Relaxed structures: amorphous SiO2/HfO2 with an oxide layer of 50% Ho and 50% Tc

Each slab has the added oxide between SiO2 below and HfO2 above. Learned potentials melted, quenched and relaxed it. DFT then relaxed only its middle, for up to 12 steps.

A slab (Hf24Ho4O116Si24Tc4), relaxed in r2SCAN:
172
Lattice="10.5 0 0 0 10.5 0 0 0 31" pbc="T T F"
O 2.996 5.014 5.102
O 5.246 6.572 5.443
O 5.366 3.873 5.503
Si 4.455 5.193 5.805
O 7.318 8.254 6.037
O 0.257 4.085 6.066
O 7.016 1.911 6.242
Si 1.819 4.564 6.169
O 10.146 8.079 6.391
Si 5.887 7.631 6.527
O 3.101 0.407 6.623
O 2.465 3.141 6.691
Si 5.922 2.995 6.763
O 1.563 6.036 6.833
O 4.772 8.794 6.78
Si 8.675 8.676 6.875
O 8.685 10.321 6.924
O 2.119 8.527 7.209
Si 8.118 1.306 7.276
Si 0.922 7.451 7.272
Si 3.167 1.871 7.371
O 9.255 2.443 7.387
Si 3.418 9.474 7.356
O 4.739 2.2 7.519
Si 10.026 3.853 7.52
O 4.248 5.209 7.463
O 6.521 4.073 7.854
O 9.201 5.213 7.92
O 6.17 6.789 7.901
O 8.483 7.932 8.301
Si 5.619 5.339 8.373
O 7.323 1.287 8.69
O 0.644 3.569 8.674
O 2.486 1.594 8.826
Si 9.276 6.598 8.819
O 0.328 7.123 8.765
O 3.622 9.763 8.959
Si 1.258 2.379 9.598
O 10.456 1.367 9.78
O 6.093 9.492 9.947
Si 6.695 0.547 9.985
O 5.659 5.267 9.983
O 8.902 6.193 10.299
Si 4.528 10.041 10.258
O 5.188 1.078 10.443
O 7.964 0.732 10.979
Si 9.593 0.732 10.954
O 1.706 2.932 11.018
O 9.997 9.671 11.066
Si 6.049 5.056 11.545
O 3.651 9.519 11.52
O 6.468 3.511 11.904
Si 8.854 6.082 11.911
O 7.232 5.981 12.149
O 4.688 5.395 12.328
O 9.909 1.565 12.378
O 9.689 4.858 12.495
O 9.418 7.477 12.542
Si 10.121 8.914 12.497
O 1.221 8.84 12.742
Ho 0.948 3.704 12.788
Si 2.847 9.003 12.866
O 3.443 7.532 13.199
Si 6.298 2.713 13.302
Si 3.673 5.971 13.418
O 4.872 2.07 13.537
O 9.226 9.865 13.531
Si 8.985 0.975 13.624
O 7.517 1.661 13.551
O 2.387 5.081 13.576
O 3.12 9.991 14.082
O 6.315 3.899 14.536
O 1.526 2.37 14.568
O 4.658 5.898 14.847
Ho 3.491 1.318 14.915
O 9.578 1.442 15.037
O 0.249 7.71 15.547
O 6.09 0.777 15.682
Si 0.46 1.947 15.716
O 4.326 3.314 16.039
Tc 5.359 4.652 15.952
O 1.19 0.677 16.491
O 8.399 8.633 16.549
O 0.001 3.163 16.661
Tc 9.798 7.788 16.919
O 3.974 0.457 17.004
O 6.827 4.561 16.951
Tc 6.251 0.911 17.348
O 4.496 5.565 17.398
O 9.369 6.164 17.417
O 7.783 1.704 17.53
O 2.881 8.279 17.508
Ho 8.876 3.888 17.698
Hf 2.392 10.168 17.666
O 0.223 8.71 18.142
O 6.329 9.883 18.158
O 5.367 2.143 18.291
O 2.259 2.374 18.449
Hf 3.064 6.569 18.375
O 1.485 5.411 18.522
O 10.129 2.09 19.117
O 1.604 0.12 19.65
Tc 1.202 2.022 19.698
O 9.282 4.449 19.801
O 4.258 6.967 20.046
O 1.753 7.422 20.04
O 4.233 0.26 20.091
O 9.428 10.336 20.065
Hf 0.46 5.666 20.214
O 6.825 7.038 20.169
O 9.653 7.267 20.229
Hf 5.346 2.067 20.334
O 4.16 3.881 20.257
Ho 5.804 9.059 20.278
Hf 0.293 8.958 20.399
O 6.76 3.575 20.515
O 1.17 3.655 20.516
Hf 5.724 5.417 20.687
O 6.773 0.772 20.752
O 1.956 1.795 21.526
Hf 8.492 3.898 21.632
Hf 3.123 0.12 21.743
Hf 8.43 0.18 21.687
Hf 8.242 7.225 21.7
Hf 3.018 7.309 21.7
Hf 2.907 3.794 21.783
O 1.904 5.58 21.781
O 7.237 8.97 21.845
O 1.855 9.085 21.85
O 9.286 2.061 22.102
O 7.159 5.476 22.103
O 4.416 8.937 22.116
O 4.392 2.02 22.185
O 4.405 5.533 22.229
O 9.725 5.469 22.163
O 9.734 8.961 22.21
O 3.239 0.262 23.847
O 8.49 0.262 23.837
O 3.24 3.74 23.846
O 8.491 3.739 23.838
O 3.253 7.25 23.842
O 8.504 7.25 23.833
O 0.52 0.253 24.043
O 5.768 0.252 24.042
O 0.521 3.746 24.044
O 5.769 3.746 24.042
O 0.531 7.249 24.033
O 5.779 7.25 24.03
Hf 4.652 2 24.333
Hf 9.904 1.998 24.326
Hf 4.664 5.498 24.324
Hf 9.917 5.497 24.32
Hf 4.664 9 24.326
Hf 9.916 8.999 24.318
Hf 1.994 0.25 25.434
Hf 7.247 0.251 25.425
Hf 1.996 3.745 25.433
Hf 7.247 3.745 25.426
Hf 2.002 7.248 25.427
Hf 7.254 7.249 25.418
O 3.29 2.001 25.815
O 8.541 2 25.806
O 3.298 5.498 25.797
O 6.109 5.503 25.846
O 8.549 5.498 25.788
O 0.856 8.996 25.849
O 3.298 9.001 25.798
O 6.11 8.997 25.848
O 8.549 9.002 25.787
O 0.846 1.998 25.856
O 6.099 2 25.855
O 0.857 5.502 25.851

A slab (Hf24Ho4O116Si24Tc4), relaxed in r2SCAN:
172
Lattice="10.5 0 0 0 10.5 0 0 0 31" pbc="T T F"
O 10.183 8.895 5.279
O 0.717 1.18 5.502
O 9.416 6.224 5.55
O 10.373 3.712 5.628
O 7.665 4.291 5.899
O 4.187 0.811 5.997
O 5.076 3.48 6.042
Si 9.2 7.764 6.045
Si 0.645 10.102 5.974
O 7.568 8.087 6.098
O 2.205 9.547 6.129
O 2.51 2.918 6.178
Si 9.216 4.729 6.203
Si 0.905 2.618 6.304
O 4.89 8.663 6.452
Si 3.995 2.358 6.571
Si 6.223 4.49 6.647
O 5.842 6.102 6.609
Si 3.746 9.859 6.67
Si 6.169 7.696 6.907
O 10.27 10.38 7.307
O 9.73 7.758 7.579
O 9.373 4.705 7.834
O 0.59 2.769 7.924
O 4.166 2.169 8.191
O 6.368 3.982 8.175
Si 9.988 9.17 8.321
O 3.679 10.112 8.29
O 6.127 0.39 8.472
O 6.428 7.874 8.531
Si 10.389 3.931 8.846
O 0.977 9.071 8.941
Si 4.596 0.791 8.953
O 8.571 9.499 8.998
Si 7.237 10.243 9.605
O 0.853 4.897 9.716
Si 6.094 4.345 9.779
O 9.636 2.96 9.891
Si 6.796 7.436 9.999
O 6.003 5.967 10.057
Si 1.581 8.572 10.336
O 7.758 1.071 10.375
O 8.312 7.028 10.435
O 4.353 1.01 10.533
O 4.839 3.581 10.542
O 3.08 7.909 10.479
O 7.36 3.772 10.565
O 6.619 9.016 10.591
O 0.583 7.351 10.686
Si 8.366 2.534 10.787
Si 0.836 5.8 11.057
Si 4.634 2.279 11.547
O 1.464 9.695 11.512
O 2.303 5.748 11.788
Si 8.795 6.692 11.943
Si 3.297 7.059 11.879
O 9.994 5.571 11.978
O 4.846 6.803 12.218
O 8.794 2.519 12.316
O 5.813 1.922 12.57
O 3.367 2.488 12.656
O 7.472 6.171 12.692
O 9.227 8.053 12.72
Si 1.964 9.412 13.043
Si 5.94 6.032 13.145
O 2.75 8.005 13.082
O 5.536 4.536 13.363
O 2.872 0.104 13.598
Si 2.529 1.685 13.855
O 0.968 1.949 13.889
Si 9.591 9.043 13.916
O 0.685 9.255 14.025
Ho 9.401 1.912 14.093
O 8.806 10.387 14.105
Ho 5.242 2.792 14.432
O 5.941 6.755 14.634
O 3.261 2.066 15.294
O 9.298 8.133 15.331
O 9.756 3.787 15.528
O 4.343 4.893 15.589
O 6.635 2.423 16.031
O 4.092 7.85 15.959
Tc 5.044 6.323 16.179
O 1.231 7.261 16.682
Tc 10.097 7.717 16.863
O 0.494 1.96 17.144
O 6.411 5.957 17.128
Tc 10.058 3.397 17.163
O 9.171 6.448 17.447
Ho 2.929 1.771 17.583
Hf 3.199 8.381 17.727
O 2.238 10.152 17.696
O 8.508 3.053 17.814
Hf 6.225 2.441 17.912
O 0.541 4.626 17.88
O 4.01 6.31 17.901
O 4.565 3.554 17.962
O 10.112 9.019 17.96
O 4.881 0.984 18.093
O 7.82 10.271 18.404
O 4.806 8.918 18.635
Hf 4.676 4.995 19.362
O 2.163 8.08 19.436
O 2.123 3.037 19.453
O 6.612 3.806 19.553
O 9.646 1.023 19.799
Ho 1.1 10.019 19.776
O 6.603 1.299 19.868
O 6.304 6.253 19.928
Hf 4.875 10.381 19.924
O 2.979 0.639 20.012
O 9.692 3.691 19.989
O 9.862 6.178 19.975
Tc 8.147 10.467 20.039
Hf 1.044 4.732 20.121
O 2.864 5.641 20.112
Hf 8.097 5.05 20.321
O 9.237 9.091 20.46
O 6.761 9.412 20.767
O 4.468 3.522 21.008
O 4.35 8.731 21.216
Hf 2.768 2.242 21.275
Hf 2.768 7.402 21.289
Hf 6.221 2.59 21.436
Hf 6.037 7.543 21.436
Hf 9.877 2.344 21.464
Hf 10.017 7.484 21.484
O 1.107 8.703 21.571
O 1.11 3.532 21.728
O 0.984 1.019 21.769
O 8.133 1.022 21.814
O 4.707 1.102 21.843
O 7.939 3.718 21.805
O 8.038 6.549 21.837
O 1.057 6.16 21.87
O 4.545 6.304 21.935
O 2.8 2.192 23.528
O 6.3 2.189 23.528
O 9.806 2.194 23.529
O 2.799 7.441 23.526
O 6.303 7.438 23.524
O 9.811 7.443 23.527
O 2.797 4.914 23.724
O 6.299 4.911 23.721
O 9.8 4.914 23.721
O 2.801 10.164 23.727
O 6.3 10.161 23.721
O 9.802 10.164 23.726
Hf 1.052 0.779 24.014
Hf 4.55 0.777 24.013
Hf 8.05 0.776 24.013
Hf 1.049 6.031 24.01
Hf 4.548 6.026 24.006
Hf 8.049 6.026 24.008
Hf 2.796 3.441 25.113
Hf 6.297 3.44 25.113
Hf 9.8 3.443 25.113
Hf 2.801 8.69 25.113
Hf 6.3 8.688 25.111
Hf 9.803 8.692 25.115
O 1.05 2.149 25.486
O 4.548 2.144 25.486
O 8.046 2.145 25.484
O 1.046 4.591 25.54
O 4.549 4.586 25.534
O 8.048 4.587 25.535
O 1.05 7.397 25.487
O 4.551 7.393 25.48
O 8.051 7.395 25.48
O 1.052 9.84 25.543
O 4.552 9.834 25.538
O 8.049 9.836 25.539

A slab (Hf24Ho4O116Si24Tc4), relaxed in r2SCAN:
172
Lattice="10.5 0 0 0 10.5 0 0 0 31" pbc="T T F"
O 1.71 0.561 5.306
O 2.025 3.406 5.434
O 8.828 3.955 5.745
O 2.77 6.049 5.696
O 9.518 6.581 5.686
O 4.935 7.755 5.809
O 2.35 8.626 5.814
O 10.242 9.147 5.78
Si 1.447 2 6.027
Si 1.227 9.735 6.15
O 10.325 1.927 6.15
O 7.623 1.511 6.255
Si 3.375 7.465 6.265
Si 2.111 4.739 6.41
O 7.717 8.217 6.361
Si 8.882 2.516 6.522
Si 9.522 5.212 6.529
Si 9.323 7.994 6.468
Si 6.15 8.318 6.781
O 0.576 4.932 6.909
O 5.924 9.937 6.873
Si 6.875 0.625 7.421
O 2.175 1.933 7.485
O 3.033 4.495 7.706
O 1.116 10.161 7.739
O 8.635 5.38 7.896
O 3.365 7.484 7.89
O 9.944 7.774 7.975
O 8.842 2.826 8.12
O 5.944 7.46 8.161
O 8.086 10.448 8.266
O 5.98 1.523 8.413
Si 1.67 0.915 8.637
Si 8.258 4.146 8.872
Si 4.543 7.228 8.979
O 6.67 3.954 9.095
Si 3.414 4.417 9.27
Si 9.597 7.954 9.53
O 2.819 0.275 9.622
Si 5.829 2.645 9.575
O 4.303 3.109 9.573
O 4.262 5.77 9.645
O 0.8 1.828 9.665
Si 8.467 -0.001 9.868
O 8.053 7.509 9.927
O 9.764 9.535 9.93
O 4.35 8.43 10.004
O 2.109 4.133 10.199
O 9.082 4.446 10.212
O 8.655 1.406 10.641
O 0.024 7.161 10.601
Si 1.448 2.786 10.843
O 7.295 9.788 10.772
O 6.252 2.145 11.066
Si 2.821 0.299 11.248
Si 7.448 8.252 11.26
Si 4.5 8.525 11.586
O 2.521 1.843 11.662
O 0.3 3.268 11.85
Si 9.458 4.161 11.751
O 5.98 7.892 11.834
Si 7.672 1.915 11.887
O 1.678 9.818 11.863
O 4.227 10.145 11.918
Si 10.003 7.084 12.154
O 3.244 7.753 12.3
O 8.217 3.365 12.384
O 8.608 7.939 12.375
O 9.696 5.552 12.538
Si 1.971 8.623 12.939
O 0.666 7.672 13.113
O 7.72 1.016 13.204
O 4.538 5.202 13.553
O 5.028 7.881 14.141
O 9.45 10.024 14.165
O 2.45 9.218 14.337
O 4.45 1.938 14.36
O 1.399 4.565 14.462
O 6.347 9.884 14.482
Tc 4.524 6.369 14.75
Ho 4.256 10.083 14.891
Tc 8.003 10.237 14.993
O 9.376 4.847 15.51
O 2.953 6.582 15.475
Tc 4.924 2.467 15.932
Tc 0.502 4.516 15.877
O 6.524 2.944 15.973
O 5.646 6.009 16.035
O 7.992 8.632 15.998
O 8.153 0.799 16.303
O 3.95 3.731 16.51
O 0.696 2.994 16.589
O 4.479 8.622 16.607
O 4.638 0.926 16.767
O 1.033 8.845 17.044
O 0.949 5.883 17.053
Ho 9.719 7.634 17.14
Hf 6.363 7.805 17.198
Hf 2.668 7.861 17.243
O 7.844 6.515 17.617
O 6.505 9.256 18.603
O 9.446 9.168 18.724
O 5.564 6.915 18.811
O 2.901 9.162 18.788
O 2.714 1.356 18.915
O 9.796 4.127 18.928
O 2.734 6.643 18.891
Ho 0.98 10.476 18.897
O 9.644 1.287 18.971
O 6.423 1.417 18.993
O 2.752 4.138 19.03
O 6.261 4.325 19.027
Ho 4.54 0.148 19.071
O 9.937 6.638 19.105
Hf 8.013 0.135 19.317
Hf 8.124 5.227 19.251
Hf 1.029 5.214 19.388
Hf 4.455 5.204 19.426
Hf 2.731 2.571 20.495
Hf 9.796 2.612 20.502
Hf 6.279 2.715 20.535
Hf 2.761 7.979 20.545
Hf 6.187 7.979 20.524
Hf 9.693 8.03 20.533
O 0.967 9.009 20.548
O 8.055 3.766 20.739
O 4.554 9.065 20.705
O 0.988 3.778 20.79
O 4.513 3.784 20.815
O 7.903 6.537 20.805
O 7.926 9.118 20.772
O 0.989 1.268 20.941
O 4.523 1.312 20.945
O 8.022 1.26 21.009
O 1.15 6.489 20.984
O 4.465 6.497 20.996
O 2.756 2.402 22.631
O 6.256 2.409 22.637
O 9.75 2.406 22.625
O 2.764 7.65 22.627
O 6.271 7.657 22.631
O 9.755 7.652 22.622
O 2.761 5.123 22.827
O 6.26 5.129 22.834
O 9.76 5.123 22.823
O 2.763 10.375 22.819
O 6.261 10.379 22.826
O 9.758 10.378 22.815
Hf 1.009 0.99 23.104
Hf 4.511 0.993 23.117
Hf 8.009 0.997 23.111
Hf 1.01 6.236 23.108
Hf 4.511 6.241 23.116
Hf 8.013 6.245 23.113
Hf 2.757 3.652 24.219
Hf 6.258 3.659 24.223
Hf 9.756 3.653 24.215
Hf 2.762 8.904 24.209
Hf 6.266 8.907 24.215
Hf 9.761 8.905 24.205
O 1.001 2.356 24.58
O 4.504 2.359 24.593
O 8.009 2.364 24.589
O 1.008 4.8 24.643
O 4.505 4.802 24.647
O 8.01 4.807 24.644
O 1.01 7.609 24.575
O 4.516 7.609 24.585
O 8.021 7.613 24.587
O 1.012 10.05 24.63
O 4.511 10.05 24.639
O 8.014 10.057 24.637

A slab (Hf24Ho4O116Si24Tc4), relaxed in r2SCAN:
172
Lattice="10.5 0 0 0 10.5 0 0 0 31" pbc="T T F"
O 8.546 9.016 5.203
O 9.991 1.163 5.4
O 8.214 6.169 5.433
O 1.482 3.083 5.829
O 9.409 3.753 5.846
O 6.736 4.058 6.029
Si 7.879 7.685 5.967
Si 9.007 10.452 5.955
O 2.165 5.665 6.112
O 6.249 7.796 6.122
O 7.59 0.715 6.172
Si 10.462 2.546 6.189
Si 8.198 4.75 6.276
O 4.088 3.887 6.449
O 3.49 7.952 6.416
Si 2.477 4.132 6.597
O 5.176 10.099 6.638
Si 4.969 8.501 6.86
Si 2.273 7.023 7.01
Si 5.566 3.624 7.078
O 0.841 7.789 7.06
Si 6.334 0.602 7.19
O 9.816 9.944 7.28
O 5.664 2.043 7.39
O 8.616 7.689 7.405
O 10.492 2.224 7.772
Si 10.016 8.405 7.781
O 8.33 4.993 7.893
O 2.137 4.033 8.182
O 4.992 8.235 8.449
O 5.89 4.426 8.476
O 2.608 6.528 8.535
O 6.987 0.029 8.555
Si 7.31 4.896 9.157
Si 0.045 1.856 9.351
Si 2.298 5.155 9.37
O 10.159 8.323 9.367
O 9.152 1.123 9.602
O 1.322 0.878 9.781
O 2.756 9.075 9.817
Si 7.744 0.431 9.915
Si 4.313 8.509 9.871
O 7.75 3.628 10.048
O 7.394 6.28 9.983
O 3.499 4.682 10.318
O 0.971 5.43 10.295
O 0.045 3.102 10.372
O 6.72 1.353 10.735
O 4.582 7.146 10.696
O 8.238 9.634 10.742
Si 1.836 10.126 10.696
Si 9.64 8.82 10.816
O 5.061 9.616 10.854
Si 0.007 4.479 11.218
Si 7.041 2.85 11.299
O 0.489 9.527 11.403
O 5.67 3.685 11.505
Si 8.072 6.432 11.466
O 9.07 5.154 11.596
Si 4.166 4.233 11.729
O 9.162 7.596 11.738
O 2.88 10.456 11.966
Si 5.097 6.901 12.215
Si 4.394 9.77 12.328
O 3.281 3.155 12.448
O 6.728 6.721 12.383
O 7.933 2.665 12.593
O 0.63 4.219 12.681
O 4.351 5.564 12.698
O 4.48 8.233 13.018
O 4.872 0.147 13.567
Ho 3.203 1.625 13.824
Si 0.515 3.749 14.207
O 1.249 2.346 14.443
Ho 8.302 2.05 14.58
O 9.585 3.784 14.918
O 2.367 10.391 14.851
O 1.512 4.92 14.958
O 9.554 0.572 15.253
O 6.155 2.167 15.257
Ho 3.966 9.256 15.476
O 2.58 7.408 15.582
O 7.045 5.483 15.818
O 5.703 7.807 16.027
Ho 0.891 0.778 16.1
O 3.58 2.416 16.093
Tc 2.139 5.913 16.28
O 5.035 0.256 16.679
Tc 5.194 2.185 16.698
O 0.651 3.047 16.933
Tc 6.811 6.772 16.86
O 8.255 2.42 16.97
O 3.489 5.233 16.972
O 8.371 7.452 17.2
O 5.588 3.667 17.387
Tc 9.579 3.336 17.549
O 0.949 6.153 17.478
O 2.939 9.533 17.548
O 9.127 5.002 17.684
O 6.191 6.115 18.339
O 0.953 0.789 18.38
O 5.508 1.586 18.573
O 6.139 8.973 18.594
Hf 4.593 10.123 18.644
Hf 9.67 6.625 18.993
O 0.307 8.145 19.118
O 9.819 2.823 19.165
Hf 1.656 9.534 19.268
O 3.335 8.394 19.816
O 3.015 0.633 19.909
O 2.328 3.606 19.939
O 8.047 7.322 19.893
O 8.034 0.524 20.052
Hf 1.27 1.951 20.129
O 7.382 3.909 20.117
Hf 6.597 2.035 20.339
O 9.954 5.293 20.384
Hf 7.077 9.098 20.387
Hf 6.617 5.882 20.51
O 5.52 0.011 20.697
O 4.733 5.414 20.784
O 0.522 10.494 20.838
O 5.786 7.712 21.22
O 4.968 2.506 21.38
O 10.336 2.435 21.539
Hf 3.443 4.046 21.499
Hf 3.791 7.472 21.544
Hf 8.993 4.016 21.584
Hf 3.892 0.642 21.737
Hf 9.294 0.567 21.693
O 2.513 2.154 22.088
O 7.836 2.206 22.069
O 7.704 5.547 22.126
O 2.622 5.845 22.104
O 8.074 9.456 22.116
O 3.021 9.308 22.164
O 3.87 0.531 23.77
O 9.122 0.533 23.779
O 3.869 4.035 23.772
O 9.119 4.036 23.779
O 3.871 7.533 23.771
O 9.122 7.532 23.778
O 1.343 0.538 23.97
O 6.595 0.54 23.97
O 1.341 4.037 23.967
O 6.594 4.039 23.971
O 1.344 7.537 23.969
O 6.595 7.539 23.972
Hf 2.457 2.289 24.255
Hf 7.709 2.289 24.262
Hf 2.458 5.787 24.255
Hf 7.709 5.788 24.264
Hf 2.459 9.287 24.256
Hf 7.71 9.289 24.263
Hf 5.122 0.537 25.356
Hf 10.374 0.537 25.362
Hf 5.122 4.037 25.356
Hf 10.374 4.037 25.361
Hf 5.122 7.537 25.357
Hf 10.374 7.537 25.361
O 3.827 2.286 25.726
O 9.079 2.289 25.735
O 3.829 5.789 25.727
O 9.079 5.789 25.737
O 3.829 9.285 25.729
O 9.081 9.285 25.736
O 1.02 2.288 25.783
O 6.268 2.288 25.784
O 1.022 5.787 25.782
O 6.269 5.787 25.784
O 1.021 9.289 25.782
O 6.269 9.29 25.783

A slab (Hf24Ho4O116Si24Tc4), relaxed in r2SCAN:
172
Lattice="10.5 0 0 0 10.5 0 0 0 31" pbc="T T F"
O 1.194 2.421 5.283
O 9.444 0.815 5.643
O 3.773 2.955 5.708
O 1.853 4.984 5.666
O 1.628 7.661 5.761
O 5.391 8.342 5.917
O 7.312 9.922 5.942
Si 2.246 3.444 6.001
O 3.962 6.274 5.987
O 5.031 0.62 6.057
Si 0.433 1.247 6.105
O 1.341 10.381 6.062
O 9.752 8.802 6.232
Si 2.404 6.354 6.356
O 6.418 5.698 6.488
Si 0.856 8.887 6.5
Si 5.823 9.786 6.531
Si 8.786 10.09 6.495
Si 4.861 2.137 6.616
O 6.269 3.005 6.628
Si 5.295 6.881 6.631
Si 6.443 4.4 7.48
O 0.125 1.775 7.609
O 2.088 3.343 7.6
O 2.34 6.485 7.985
O 1.108 8.76 8.097
O 8.699 10.322 8.11
O 4.353 1.982 8.167
O 5.27 7.155 8.233
O 5.719 9.681 8.16
O 5.158 4.375 8.476
O 7.704 4.504 8.511
Si 0.986 2.712 8.588
Si 1.553 7.498 8.999
Si 5.941 8.342 9.088
Si 4.428 3.176 9.228
O 0.121 3.906 9.236
O 7.513 8.415 9.438
Si 8.198 9.917 9.585
O 1.593 1.711 9.712
O 0.388 6.581 9.661
O 3.139 3.909 9.856
O 7.039 0.479 9.983
Si 7.696 4.42 10.194
O 2.455 8.055 10.221
Si 0.113 5.125 10.322
O 5.029 8.569 10.426
O 5.166 2.473 10.46
O 9.397 10 10.652
O 7.645 2.881 10.763
O 9.066 5.072 10.805
O 6.386 5.171 10.838
Si 6.514 1.683 10.886
O 3.318 0.069 10.954
Si 3.568 8.937 11.03
Si 2.108 1.165 11.141
Si 2.775 4.019 11.413
O 1.346 4.846 11.444
O 0.965 0.428 11.963
O 2.639 2.497 11.978
O 8.089 7.742 11.99
Si 9.876 0.062 12.131
O 3.897 4.997 12.142
O 6.162 1.108 12.35
Si 5.628 5.085 12.305
O 3.449 8.528 12.587
O 9.074 1.31 12.66
O 0.243 6.936 12.802
Si 9.396 7.768 13.035
O 5.876 6.498 13.054
O 6.148 3.882 13.168
O 9.84 9.329 13.183
Ho 2.263 6.822 13.287
Si 7.056 7.602 13.288
Ho 7.508 2.32 13.667
O 6.317 8.927 13.765
Ho 5.018 10.445 13.812
O 8.375 7.28 14.256
O 9.771 4.655 14.821
O 2.969 5.361 14.905
O 1.668 8.288 14.909
O 6.106 1.266 15.121
O 2.786 2.557 15.067
O 8.118 2.855 15.661
O 4.104 9.412 15.832
Tc 3.257 3.939 15.906
Tc 8.947 4.476 16.302
O 4.893 3.673 16.372
O 9.904 8.605 16.508
Tc 1.075 8.664 16.498
O 8.191 5.96 16.562
Hf 6.685 2.068 16.934
O 1.607 10.229 17.039
O 6.088 8.166 17.084
O 2.342 4.037 17.361
Tc 4.863 9.275 17.373
O 10.13 4.212 17.474
O 1.714 7.374 17.481
O 5.275 0.443 17.65
O 7.418 3.795 17.72
O 7.92 0.836 17.764
O 3.621 8.836 18.565
Ho 2.117 0.54 19.324
O 3.507 2.347 19.269
O 6.346 2.197 19.445
O 0.872 2.316 19.376
O 3.383 5.67 19.385
O 6.088 9.136 19.43
O 8.644 9.069 19.448
O 0.886 5.661 19.501
O 6.102 5.829 19.496
O 8.611 5.815 19.473
O 1.011 9.077 19.481
Hf 7.421 0.271 19.569
Hf 7.324 4.182 19.641
Hf 2.253 3.942 19.678
Hf 2.09 7.288 19.657
Hf 7.502 7.443 19.895
O 3.715 0.322 20.801
O 8.973 0.647 20.776
Hf 4.819 2.185 20.847
O 8.944 3.74 20.813
Hf 4.726 5.708 20.949
Hf 10.113 9.203 20.917
Hf 10.25 2.196 21.008
Hf 10.029 5.654 20.951
O 3.638 7.584 21.002
Hf 4.845 9.22 21.044
O 3.647 3.925 21.198
O 8.938 7.45 21.326
O 0.943 0.441 21.389
O 6.205 0.415 21.404
O 0.967 3.954 21.431
O 6.141 3.981 21.375
O 0.942 7.395 21.398
O 6.193 7.471 21.471
O 5.039 2.197 23.081
O 10.289 2.198 23.079
O 5.038 5.7 23.079
O 10.288 5.7 23.078
O 5.038 9.197 23.078
O 10.288 9.2 23.077
O 2.317 2.191 23.275
O 7.566 2.192 23.276
O 2.316 5.69 23.275
O 7.567 5.69 23.277
O 2.316 9.191 23.275
O 7.566 9.191 23.274
Hf 1.203 0.441 23.564
Hf 6.453 0.44 23.563
Hf 1.204 3.941 23.563
Hf 6.454 3.942 23.564
Hf 1.204 7.441 23.561
Hf 6.454 7.441 23.563
Hf 3.789 2.19 24.665
Hf 9.04 2.192 24.665
Hf 3.789 5.69 24.664
Hf 9.04 5.691 24.663
Hf 3.79 9.19 24.663
Hf 9.039 9.191 24.664
O 5.085 0.443 25.035
O 10.335 0.446 25.037
O 5.084 3.945 25.036
O 10.335 3.946 25.033
O 5.085 7.446 25.036
O 10.335 7.446 25.034
O 2.644 0.44 25.089
O 7.894 0.441 25.088
O 2.643 3.94 25.09
O 7.894 3.941 25.092
O 2.644 7.44 25.087
O 7.895 7.441 25.089
